Relaxed structures from a DFT study of interstitial H near the interface of SiO2 on Si0.75Ge0.25(001) strained to Si

They can include metastable forms and reference structures, such as a clean host or a free molecule. Learned potentials proposed many of the starting structures, and made any amorphous part.

A periodic cell (Ge20H7O69Si113, charge +1), relaxed in r2SCAN:
209
Lattice="10.8886 0 0 0 10.8886 0 0.5327 0.1803 30.2467" pbc="T T T"
O 2.819 8.203 0.142
O 8.326 2.71 0.241
Si 4.417 4.108 0.639
Si 1.666 7.11 0.606
Si 3.94 9.324 0.629
Si 1.292 1.298 0.708
Si 7.259 1.564 0.779
Si 9.434 3.785 0.838
Si 7.457 7.387 0.766
Si 9.151 9.103 0.759
Si 2.822 5.415 1.84
Si 5.584 8.213 1.944
Si 2.829 0.047 1.965
Si 8.321 5.53 1.971
Si 0.104 8.206 1.976
Si 5.686 2.766 2.061
Si 8.302 10.851 2.104
Si 0.05 2.619 2.172
Si 4.214 1.405 3.329
Si 1.505 4.078 3.317
Si 4.208 6.78 3.257
Si 1.474 9.562 3.345
Si 7 4.157 3.4
Si 9.702 6.809 3.38
Si 6.854 9.557 3.413
Si 9.62 1.288 3.52
Si 2.876 2.765 4.711
Ge 5.534 5.453 4.745
Si 2.872 8.176 4.652
Si 8.297 8.191 4.712
Si 8.312 2.761 4.78
Ge 0.143 5.415 4.762
Ge 0.128 10.829 4.842
Ge 5.509 10.915 4.793
Ge 1.536 6.842 6.13
Ge 6.945 6.845 6.146
Si 4.153 9.503 6.14
Ge 1.52 1.403 6.153
Ge 6.93 1.417 6.177
Si 4.189 4.085 6.156
Si 9.663 4.064 6.18
Si 9.61 9.485 6.189
Si 5.546 2.763 7.55
Si 8.302 5.434 7.521
Si 2.867 5.452 7.541
Si 5.541 8.198 7.527
Si 11.002 8.16 7.531
Si 2.843 10.877 7.531
Si 8.291 10.892 7.546
Si 11.013 2.73 7.558
Si 4.181 1.386 8.871
Si 9.635 1.375 8.917
Si 1.51 4.075 8.893
Si 6.946 4.09 8.901
Si 4.202 6.836 8.91
Si 9.648 6.797 8.881
Si 1.474 9.521 8.889
Si 6.912 9.54 8.893
Si 8.288 8.167 10.218
Si 2.876 2.744 10.27
Si 8.295 2.751 10.292
Ge 5.567 5.443 10.293
Ge 10.998 5.407 10.27
Si 2.845 8.205 10.274
Ge 5.519 10.913 10.268
Ge 10.99 10.866 10.298
Si 9.588 9.477 11.644
Ge 1.525 1.381 11.684
Ge 6.885 1.419 11.699
Si 4.21 4.072 11.694
Si 9.649 4.07 11.705
Ge 1.508 6.796 11.67
Ge 6.969 6.838 11.698
Si 4.157 9.574 11.683
Si 10.928 8.104 13.002
Si 5.545 8.241 12.998
Si 8.216 10.829 12.984
Si 11.03 2.729 13.055
Si 2.9 5.436 13.069
Si 8.327 5.437 13.097
Si 2.849 10.911 13.136
Si 5.528 2.783 13.157
Si 9.595 1.295 14.251
Si 1.405 9.434 14.309
Si 1.543 4.07 14.42
Si 4.252 6.892 14.372
Si 6.867 9.536 14.426
Si 6.966 4.134 14.497
Si 9.642 6.804 14.499
Si 4.173 1.428 14.562
Si 10.886 10.757 15.581
Si 8.36 2.655 15.703
Si 2.781 8.161 15.7
Ge 11.078 5.423 15.839
Ge 5.752 5.732 15.832
Si 8.269 8.231 15.794
Si 3.016 2.983 15.949
Ge 5.566 10.922 15.905
O 1.072 0.889 16.289
Si 10.064 3.616 16.986
Si 4.189 4.616 17.09
Si 1.798 6.593 17.148
Si 3.94 9.61 17.085
Si 9.406 9.77 17.094
Si 7.283 1.167 17.151
Si 0.805 2.006 17.43
O 2.311 2.625 17.453
Ge 6.936 7.169 17.469
O 3.015 5.623 17.671
O 8.357 10.917 17.661
H 3.028 10.522 17.832
O 4.996 3.995 18.369
H 9.641 3.963 18.356
O 9.976 8.987 18.427
O 6.782 2.012 18.464
O 1.107 7.248 18.48
Si 5.331 8.536 18.569
O 11.209 1.196 18.753
Si 6.304 3.417 19.103
O 7.534 4.479 19.169
O 9.59 6.424 19.179
Si 10.613 7.696 19.177
Si 8.008 6.036 19.348
O 5.934 9.828 19.422
O 4.763 7.509 19.74
Si 10.935 1.236 20.332
O 5.829 3.123 20.617
O 9.34 1.203 20.707
O 10.946 8.166 20.698
O 0.693 2.598 20.882
Si 5.643 10.379 20.91
O 4.652 0.766 20.995
O 7.762 6.348 20.954
O 0.7 10.784 20.981
Si 4.568 7.656 21.338
O 3.269 2.941 21.367
Si 4.73 2.307 21.453
O 7.045 10.87 21.523
O 1.602 4.961 21.616
O 3.043 7.265 21.707
Si 10.929 9.467 21.654
Si 8.571 0.315 21.818
Si 1.763 3.344 21.815
O 4.95 9.179 21.761
O 9.383 9.827 22.037
O 5.519 6.651 22.182
Si 7.033 6.147 22.376
Si 2.336 6.072 22.529
O 7.02 4.569 22.873
O 5.325 2.441 22.992
O 0.826 9.156 23.025
O 8.546 1.178 23.212
O 1.422 2.864 23.32
O 3.485 5.242 23.33
O 7.705 6.983 23.588
O 1.363 6.675 23.662
Si 6.14 3.574 23.76
H 1.859 3.28 24.07
Si 0.689 8.046 24.186
O 10.037 7.725 24.471
Si 8.133 1.15 24.738
O 7.162 2.628 24.852
O 5.307 4.352 24.884
Si 3.883 5.151 24.878
Si 8.596 7.218 24.918
O 7.206 10.799 25.154
O 2.721 4.247 25.548
O 4.059 6.596 25.544
O 1.367 8.582 25.531
O 9.357 1.46 25.706
O 8.701 5.802 25.722
H 7.099 2.989 25.755
O 7.985 8.373 25.891
O 5.455 8.83 25.965
H 2.829 10.578 26.07
Si 6.9 9.535 26.179
O 0.767 2.73 26.433
Si 4.549 7.665 26.666
Si 2.144 9.428 26.67
Si 10.172 2.248 26.886
Si 2.068 3.587 26.875
O 9.284 3.592 27.149
Si 8.996 5.206 27.206
O 3.257 8.401 27.298
O 3.188 2.626 27.52
O 5.407 4.122 27.625
O 5.415 6.815 27.746
O 6.966 10.189 27.655
O 10.259 6.005 27.835
O 1.085 9.97 27.765
O 5.431 1.449 27.933
O 1.707 4.78 27.884
O 10.32 1.176 28.079
O 7.651 5.403 28.067
Si 4.623 2.819 28.238
Si 6.064 5.45 28.341
Si 6.177 0.232 28.733
Si 0.608 5.542 28.795
Si 11.021 10.769 28.804
O 9.92 9.752 29.416
O 1.368 6.764 29.515
O 5.104 10.203 29.517
H 7.709 7.348 29.573
O 7.235 0.943 29.706
O 4.446 3.129 29.809
O 10.872 4.472 29.815
O 5.782 5.361 29.93
H 2.358 2.43 29.972
O 0.97 0.382 30.077

A periodic cell (Ge20H7O69Si113, net moment 1 μB), relaxed in r2SCAN:
209
Lattice="10.8886 0 0 0 10.8886 0 0.5327 0.1803 30.2467" pbc="T T T"
O 8.332 2.71 0.249
O 2.82 8.198 0.154
Si 4.406 4.117 0.639
Si 1.661 7.103 0.596
Si 3.941 9.32 0.63
Si 1.286 1.282 0.712
Si 9.147 9.106 0.746
Si 7.254 1.567 0.762
Si 9.447 3.781 0.836
Si 7.458 7.38 0.759
Si 2.816 5.417 1.848
Si 5.586 8.205 1.942
Si 2.832 0.042 1.971
Si 8.326 5.526 1.966
Si 0.1 8.205 1.966
Si 5.687 2.772 2.053
Si 8.295 10.852 2.095
Si 0.052 2.61 2.179
Si 4.22 1.406 3.325
Si 1.505 4.073 3.32
Si 4.209 6.777 3.259
Si 1.475 9.556 3.343
Si 7.005 4.153 3.397
Si 9.705 6.808 3.375
Si 6.856 9.553 3.408
Si 9.617 1.279 3.519
Si 2.881 2.762 4.71
Ge 5.538 5.448 4.743
Si 2.875 8.174 4.653
Si 8.301 8.189 4.71
Si 8.316 2.758 4.78
Ge 0.144 5.413 4.761
Ge 0.129 10.822 4.841
Ge 5.513 10.913 4.789
Ge 1.541 6.836 6.13
Ge 6.949 6.841 6.145
Si 4.158 9.502 6.14
Ge 1.524 1.397 6.15
Ge 6.935 1.412 6.176
Si 4.196 4.08 6.156
Si 9.666 4.061 6.18
Si 9.614 9.479 6.191
Si 2.873 5.448 7.541
Si 8.307 5.431 7.522
Si 5.548 8.195 7.528
Si 11.008 8.155 7.532
Si 2.848 10.875 7.532
Si 8.297 10.887 7.546
Si 11.019 2.727 7.558
Si 5.552 2.759 7.55
Si 4.189 1.382 8.872
Si 9.642 1.371 8.918
Si 1.518 4.071 8.895
Si 6.953 4.085 8.901
Si 4.209 6.832 8.911
Si 9.655 6.792 8.883
Si 1.481 9.516 8.889
Si 6.92 9.536 8.895
Si 8.299 8.163 10.221
Si 2.885 2.74 10.272
Si 8.303 2.747 10.294
Ge 5.576 5.44 10.293
Ge 11.007 5.404 10.273
Si 2.853 8.201 10.277
Ge 5.528 10.911 10.272
Ge 10.998 10.861 10.298
Si 9.598 9.473 11.648
Ge 1.536 1.372 11.682
Ge 6.894 1.417 11.706
Si 4.221 4.069 11.697
Si 9.659 4.064 11.707
Ge 1.516 6.793 11.676
Ge 6.98 6.833 11.7
Si 4.168 9.568 11.686
Si 10.939 8.104 13.011
Si 5.559 8.237 13.001
Si 8.226 10.824 12.99
Si 11.042 2.719 13.052
Si 2.914 5.433 13.072
Si 8.338 5.432 13.1
Si 2.861 10.905 13.138
Si 5.539 2.783 13.165
Si 9.609 1.288 14.255
Si 1.421 9.431 14.319
Si 1.557 4.058 14.413
Si 4.271 6.887 14.376
Si 6.882 9.528 14.433
Si 6.979 4.136 14.508
Si 9.649 6.801 14.503
Si 4.186 1.42 14.565
Si 10.899 10.752 15.591
Si 8.376 2.651 15.705
Si 2.807 8.16 15.705
Ge 11.093 5.412 15.823
Ge 5.772 5.741 15.848
Si 8.273 8.22 15.809
Ge 5.581 10.918 15.91
Si 3.027 2.974 15.951
O 1.075 0.889 16.303
Si 10.078 3.618 16.987
Si 4.21 4.603 17.088
Si 1.817 6.576 17.127
Si 3.958 9.614 17.1
Si 9.42 9.757 17.101
Si 7.301 1.163 17.157
Si 0.812 2.006 17.449
O 2.319 2.625 17.451
Ge 6.939 7.183 17.506
O 3.03 5.607 17.656
O 8.371 10.906 17.657
H 3.027 10.539 17.804
H 9.648 3.985 18.348
O 5.019 3.981 18.358
O 1.109 7.22 18.444
O 9.996 8.971 18.424
O 6.806 2.014 18.459
Si 5.342 8.57 18.617
O 11.204 1.21 18.769
Si 6.324 3.412 19.115
O 7.551 4.481 19.152
O 9.595 6.422 19.194
Si 10.635 7.677 19.175
Si 8.013 6.034 19.384
O 5.938 9.864 19.461
O 4.76 7.54 19.766
Si 10.922 1.244 20.357
O 5.854 3.123 20.618
O 9.332 1.19 20.721
O 11.043 8.143 20.669
O 0.673 2.615 20.893
O 4.647 0.805 21.016
O 7.748 6.339 20.972
Si 5.639 10.423 20.958
O 0.701 10.786 20.979
O 3.262 2.993 21.232
Si 4.564 7.681 21.374
Si 4.717 2.36 21.469
O 1.587 4.98 21.636
Si 10.932 9.447 21.62
O 7.037 10.911 21.58
O 3.039 7.28 21.727
Si 8.594 0.266 21.844
Si 1.785 3.36 21.789
O 4.931 9.212 21.782
O 9.35 9.723 21.867
O 5.523 6.687 22.202
Si 7.02 6.123 22.41
Si 2.331 6.085 22.555
O 6.991 4.564 22.869
O 5.206 2.544 23.004
O 0.781 9.172 23.021
O 8.745 0.98 23.279
O 1.536 2.824 23.29
O 3.476 5.257 23.347
O 7.71 6.978 23.601
H 9.975 4.081 23.721
O 1.343 6.701 23.668
Si 6.206 3.514 23.835
H 1.978 3.241 24.037
Si 0.665 8.069 24.193
O 10.021 7.749 24.502
Si 8.091 1.218 24.73
O 7.208 2.574 24.683
O 5.345 4.38 24.9
Si 3.921 5.131 24.885
Si 8.58 7.228 24.943
O 7.185 10.811 25.141
O 2.751 4.211 25.541
O 1.365 8.623 25.52
O 4.037 6.585 25.565
O 9.318 1.44 25.759
O 8.71 5.824 25.756
O 7.953 8.378 25.907
O 5.435 8.84 25.946
Si 6.88 9.569 26.148
H 2.826 10.611 26.087
O 0.756 2.701 26.386
Si 4.541 7.675 26.655
Si 2.145 9.45 26.668
Si 2.031 3.58 26.844
Si 10.155 2.247 26.875
O 9.355 3.62 27.22
Si 8.964 5.198 27.229
O 3.251 8.418 27.296
O 3.11 2.632 27.58
O 6.923 10.199 27.647
O 5.28 4.17 27.656
O 1.625 4.802 27.809
O 5.404 6.85 27.762
O 1.09 9.972 27.782
O 10.177 6.043 27.928
O 5.367 1.462 27.971
O 10.353 1.207 28.11
O 7.599 5.366 28.071
Si 4.563 2.835 28.253
Si 6.016 5.46 28.335
Si 6.153 0.248 28.719
Si 0.578 5.548 28.785
Si 11.022 10.782 28.804
O 9.913 9.761 29.414
O 1.379 6.751 29.508
O 5.104 10.209 29.536
H 7.707 7.329 29.57
O 7.222 0.95 29.699
O 4.418 3.128 29.842
O 10.92 4.469 29.849
O 5.757 5.381 29.94
H 2.343 2.411 29.973
O 0.962 0.35 30.111

A periodic cell (Ge20H7O69Si113, net moment 1 μB), relaxed in r2SCAN:
209
Lattice="10.8886 0 0 0 10.8886 0 0.5327 0.1803 30.2467" pbc="T T T"
O 2.822 8.219 0.173
O 8.369 2.702 0.277
Si 4.435 4.158 0.57
Si 1.661 7.116 0.567
Si 3.954 9.333 0.62
Si 1.282 1.245 0.675
Si 7.265 1.578 0.732
Si 7.452 7.347 0.727
Si 9.141 9.069 0.731
Si 9.479 3.795 0.805
Si 2.841 5.436 1.829
Si 5.6 8.2 1.929
Si 2.838 0.047 1.971
Si 5.684 2.788 2.025
Si 8.331 5.519 1.961
Si 0.101 8.203 1.976
Si 8.305 10.845 2.075
Si 0.084 2.615 2.154
Si 4.213 6.791 3.243
Si 4.231 1.418 3.304
Si 1.529 4.081 3.292
Si 1.48 9.56 3.331
Si 7.004 4.152 3.375
Si 9.707 6.802 3.369
Si 6.869 9.552 3.389
Si 9.631 1.289 3.48
Si 2.892 2.77 4.706
Ge 5.545 5.46 4.736
Si 2.881 8.182 4.66
Si 8.309 8.191 4.712
Ge 5.523 0.031 4.775
Si 8.323 2.76 4.769
Ge 0.159 5.41 4.75
Ge 0.13 10.831 4.835
Ge 1.528 1.405 6.138
Si 4.205 4.091 6.146
Ge 1.544 6.838 6.123
Ge 6.952 6.847 6.14
Si 4.169 9.515 6.131
Ge 6.943 1.414 6.163
Si 9.675 4.065 6.166
Si 9.62 9.488 6.184
Si 5.562 2.767 7.548
Si 8.316 5.437 7.521
Si 2.88 5.455 7.545
Si 5.551 8.205 7.531
Si 11.017 8.162 7.534
Si 2.855 10.885 7.532
Si 0.136 2.733 7.56
Si 8.301 10.895 7.55
Si 4.194 1.395 8.868
Si 9.646 1.38 8.918
Si 1.522 4.079 8.893
Si 6.96 4.094 8.898
Si 4.212 6.842 8.91
Si 9.659 6.802 8.88
Si 1.489 9.525 8.887
Si 6.923 9.545 8.895
Si 8.301 8.172 10.228
Si 2.89 2.75 10.279
Si 8.307 2.758 10.301
Ge 11.011 5.416 10.278
Ge 5.582 5.452 10.297
Si 2.856 8.21 10.286
Ge 5.531 10.924 10.276
Ge 11.005 10.87 10.303
Ge 1.539 1.385 11.687
Ge 6.894 1.431 11.709
Si 4.225 4.083 11.699
Si 9.661 4.078 11.712
Ge 1.517 6.803 11.683
Ge 6.982 6.844 11.706
Si 9.602 9.484 11.651
Si 4.17 9.582 11.689
Si 10.938 8.114 13.023
Si 5.56 8.251 13.01
Si 8.23 10.839 12.993
Si 11.045 2.732 13.062
Si 2.913 5.442 13.083
Si 8.34 5.445 13.111
Si 2.863 10.919 13.147
Si 5.542 2.801 13.174
Si 9.61 1.304 14.261
Si 1.42 9.446 14.325
Si 1.555 4.07 14.428
Si 4.268 6.901 14.38
Si 6.888 9.546 14.436
Si 6.981 4.152 14.52
Si 9.649 6.811 14.52
Si 4.186 1.44 14.569
Si 10.897 10.766 15.603
Si 8.385 2.669 15.718
Si 2.804 8.174 15.71
Ge 11.091 5.419 15.846
Si 8.271 8.238 15.819
Ge 5.768 5.762 15.854
Ge 5.587 10.941 15.907
Si 3.021 2.983 15.97
O 1.069 0.906 16.311
Si 10.086 3.618 17.018
Si 4.206 4.62 17.096
Si 1.813 6.599 17.146
Si 3.953 9.647 17.084
Si 9.421 9.773 17.117
Si 7.302 1.184 17.166
Si 0.815 1.996 17.49
O 2.321 2.625 17.467
Ge 6.926 7.213 17.507
O 3.026 5.624 17.659
O 8.37 10.925 17.657
H 3.016 10.58 17.768
O 5.022 3.998 18.352
H 9.643 3.996 18.369
O 10.001 8.993 18.434
O 6.81 2.043 18.458
O 1.108 7.249 18.457
Si 5.324 8.612 18.611
O 11.217 1.176 18.796
Si 6.332 3.446 19.117
O 7.556 4.518 19.117
O 9.59 6.445 19.171
Si 10.633 7.699 19.198
Si 8.008 6.069 19.378
O 5.932 9.9 19.442
O 4.703 7.589 19.732
Si 10.946 1.224 20.398
O 5.879 3.179 20.62
O 11.023 8.147 20.695
O 9.355 1.193 20.76
O 0.73 2.596 20.883
O 7.722 6.399 20.941
Si 5.635 10.46 20.948
O 4.675 0.862 20.995
O 0.708 10.762 21.033
O 3.3 3.031 21.267
Si 4.513 7.728 21.347
Si 4.757 2.405 21.489
O 1.589 4.982 21.629
O 7.043 10.911 21.564
O 2.999 7.3 21.7
O 4.876 9.263 21.742
Si 10.915 9.432 21.683
Si 1.807 3.368 21.806
Si 8.591 0.276 21.881
O 9.336 9.728 21.898
O 5.49 6.746 22.149
Si 6.997 6.233 22.399
Si 2.333 6.089 22.551
O 6.968 4.686 22.881
O 5.296 2.566 23.003
O 0.724 9.128 23.093
O 8.71 0.987 23.311
O 1.538 2.826 23.296
O 3.498 5.274 23.325
O 7.676 7.163 23.522
O 1.368 6.681 23.683
Si 6.236 3.598 23.845
H 1.906 3.277 24.065
Si 0.631 7.996 24.255
O 10.019 7.575 24.553
O 7.314 2.738 24.67
Si 8.07 1.313 24.759
O 5.301 4.365 24.913
Si 3.893 5.139 24.882
Si 8.478 7.343 24.937
O 6.996 11.037 25.161
O 2.686 4.25 25.517
O 4.053 6.594 25.551
O 1.338 8.549 25.584
O 8.048 8.717 25.704
O 9.297 1.426 25.797
H 10.144 4.93 25.949
O 8.21 6.092 25.883
O 5.472 8.843 25.913
Si 6.846 9.706 26.086
H 2.803 10.553 26.071
O 0.713 2.693 26.439
Si 4.614 7.658 26.639
Si 2.173 9.382 26.689
Si 1.965 3.625 26.832
Si 10.11 2.231 26.952
Si 9.093 5.151 27.018
O 3.323 8.394 27.303
O 9.263 3.481 27.482
O 3.082 2.698 27.558
O 5.291 4.187 27.639
O 6.891 10.249 27.626
O 5.504 6.84 27.722
O 1.594 4.854 27.802
O 1.175 9.893 27.865
O 5.313 1.489 27.99
O 10.1 6.105 28.022
O 10.384 1.105 28.116
O 7.707 5.249 28.074
Si 4.534 2.888 28.222
Si 6.155 5.437 28.267
Si 6.132 0.288 28.697
Si 0.531 5.603 28.759
Si 11.048 10.707 28.811
O 9.926 9.681 29.408
O 1.38 6.792 29.498
H 7.72 7.286 29.54
O 5.112 10.235 29.549
O 7.213 0.974 29.687
O 4.373 3.176 29.826
H 2.334 2.315 29.884
O 10.999 4.516 29.899
O 5.81 5.392 29.898
O 0.923 0.276 30.177

A periodic cell (Ge20H7O69Si113, net moment 1 μB), relaxed in r2SCAN:
209
Lattice="10.8886 0 0 0 10.8886 0 0.5327 0.1803 30.2467" pbc="T T T"
O 2.816 8.216 0.122
O 8.328 2.721 0.23
Si 1.664 7.131 0.617
Si 3.938 9.329 0.635
Si 1.31 1.322 0.727
Si 4.419 4.121 0.668
Si 7.264 1.583 0.795
Si 9.436 3.788 0.849
Si 7.471 7.404 0.783
Si 9.157 9.12 0.77
Si 2.818 5.429 1.845
Si 5.583 8.225 1.944
Si 2.838 0.053 1.972
Si 8.334 5.538 1.974
Si 0.104 8.224 1.987
Si 5.695 2.781 2.078
Si 8.304 10.861 2.11
Si 0.048 2.625 2.18
Si 4.218 1.418 3.334
Si 1.51 4.082 3.317
Si 4.206 6.798 3.259
Si 7.016 4.169 3.409
Si 9.706 6.823 3.385
Si 1.484 9.571 3.353
Si 6.859 9.563 3.414
Si 9.616 1.3 3.531
Si 2.879 2.775 4.706
Ge 5.532 5.461 4.743
Si 2.876 8.184 4.652
Si 8.3 8.199 4.703
Ge 5.507 0.028 4.792
Si 8.313 2.773 4.785
Ge 0.14 5.416 4.76
Ge 0.127 10.835 4.844
Ge 1.539 6.845 6.13
Ge 6.95 6.856 6.147
Si 4.153 9.506 6.144
Ge 1.526 1.412 6.154
Ge 6.931 1.423 6.179
Si 4.19 4.089 6.156
Si 9.663 4.068 6.187
Si 9.608 9.486 6.188
Si 5.54 2.766 7.546
Si 2.867 5.449 7.537
Si 8.299 5.434 7.518
Si 5.538 8.2 7.525
Si 10.996 8.16 7.524
Si 2.842 10.876 7.528
Si 8.29 10.889 7.54
Si 11.01 2.732 7.557
Si 4.178 1.387 8.867
Si 9.631 1.377 8.909
Si 1.512 4.073 8.889
Si 6.946 4.088 8.893
Si 4.198 6.838 8.904
Si 9.643 6.8 8.876
Si 1.473 9.518 8.88
Si 6.913 9.538 8.888
Si 8.285 8.165 10.213
Si 2.872 2.74 10.265
Si 8.293 2.749 10.282
Ge 5.56 5.437 10.284
Ge 10.992 5.403 10.261
Si 2.841 8.204 10.265
Ge 5.514 10.909 10.261
Ge 10.981 10.857 10.288
Si 9.582 9.47 11.642
Ge 1.519 1.374 11.676
Ge 6.884 1.417 11.694
Si 4.206 4.065 11.69
Si 9.645 4.065 11.699
Ge 1.505 6.793 11.665
Ge 6.965 6.833 11.692
Si 4.151 9.569 11.678
Si 11.022 2.72 13.046
Si 10.92 8.098 12.995
Si 5.538 8.235 12.99
Si 8.212 10.821 12.979
Si 2.896 5.425 13.061
Si 8.322 5.428 13.089
Si 2.843 10.902 13.128
Si 5.521 2.776 13.151
Si 9.59 1.286 14.248
Si 1.398 9.427 14.302
Si 1.539 4.059 14.408
Si 4.248 6.883 14.363
Si 6.862 9.529 14.419
Si 6.964 4.124 14.49
Si 9.635 6.797 14.491
Si 4.168 1.421 14.551
Si 10.88 10.746 15.577
Si 8.355 2.644 15.7
Si 2.776 8.15 15.688
Ge 11.071 5.41 15.827
Ge 5.748 5.721 15.826
Si 8.264 8.226 15.788
Si 3.015 2.976 15.935
Ge 5.56 10.916 15.901
O 1.067 0.872 16.297
Si 10.06 3.605 16.982
Si 4.187 4.605 17.083
Si 1.796 6.578 17.129
Si 3.932 9.6 17.076
Si 9.399 9.762 17.091
Si 7.277 1.159 17.152
Si 0.808 2.001 17.425
O 2.313 2.619 17.444
Ge 6.927 7.165 17.463
O 3.011 5.61 17.665
O 8.351 10.908 17.668
H 3.021 10.505 17.834
H 9.639 3.95 18.355
O 4.987 3.984 18.372
O 9.972 8.98 18.43
O 6.781 2.006 18.472
O 1.104 7.235 18.462
Si 5.319 8.528 18.563
O 0.347 1.203 18.766
Si 6.298 3.412 19.105
O 7.526 4.478 19.178
O 9.587 6.412 19.17
Si 10.613 7.681 19.161
Si 8.001 6.037 19.34
O 5.919 9.821 19.422
O 4.749 7.506 19.741
Si 10.963 1.216 20.341
O 5.831 3.123 20.626
O 9.366 1.179 20.707
O 10.968 8.136 20.685
O 0.725 2.562 20.927
O 7.769 6.359 20.95
Si 5.652 10.364 20.915
O 4.676 0.76 21.032
O 0.721 10.753 20.976
Si 4.566 7.647 21.339
O 3.298 2.92 21.45
Si 4.766 2.299 21.494
O 7.066 10.841 21.514
O 1.623 4.936 21.646
Si 10.947 9.433 21.641
O 3.045 7.253 21.724
Si 8.594 0.279 21.806
O 4.955 9.168 21.768
Si 1.783 3.322 21.864
O 9.398 9.786 22.012
O 5.522 6.643 22.177
Si 7.043 6.162 22.372
Si 2.351 6.057 22.553
O 7.048 4.588 22.881
O 5.4 2.43 23.02
O 0.834 9.13 23.019
O 8.585 1.127 23.205
O 1.421 2.863 23.371
O 3.506 5.242 23.356
O 7.704 7.012 23.582
O 1.367 6.657 23.68
Si 6.192 3.584 23.784
H 1.865 3.28 24.117
Si 0.694 8.033 24.193
O 10.04 7.715 24.478
Si 8.168 1.142 24.729
O 7.273 2.669 24.834
O 5.343 4.359 24.895
Si 3.915 5.151 24.904
Si 8.588 7.237 24.92
O 7.205 10.824 25.156
O 1.37 8.583 25.531
H 7.525 3.162 25.641
O 2.752 4.248 25.573
O 4.087 6.601 25.559
O 9.403 1.443 25.686
O 8.669 5.818 25.723
O 7.991 8.404 25.884
O 5.461 8.848 25.974
H 2.834 10.579 26.05
Si 6.902 9.562 26.189
O 0.762 2.776 26.45
Si 4.56 7.68 26.682
Si 2.146 9.44 26.667
Si 10.175 2.257 26.881
Si 2.079 3.608 26.904
O 9.23 3.585 27.077
Si 8.979 5.211 27.204
O 3.258 8.413 27.296
O 3.178 2.63 27.552
O 5.365 4.16 27.641
O 1.082 9.999 27.745
O 6.97 10.217 27.659
O 10.26 5.984 27.818
O 5.428 6.844 27.766
O 5.429 1.468 27.945
O 1.725 4.813 27.896
O 10.319 1.198 28.079
O 7.641 5.398 28.072
Si 4.622 2.835 28.26
Si 6.053 5.466 28.365
Si 6.175 0.252 28.749
Si 0.605 5.552 28.809
Si 11.034 10.794 28.809
O 9.94 9.777 29.423
O 1.347 6.784 29.526
O 5.104 10.21 29.516
H 7.717 7.354 29.59
O 7.233 0.961 29.718
O 4.462 3.137 29.83
O 10.864 4.468 29.805
H 2.374 2.476 30.012
O 5.785 5.376 29.951
O 1.01 0.419 30.051
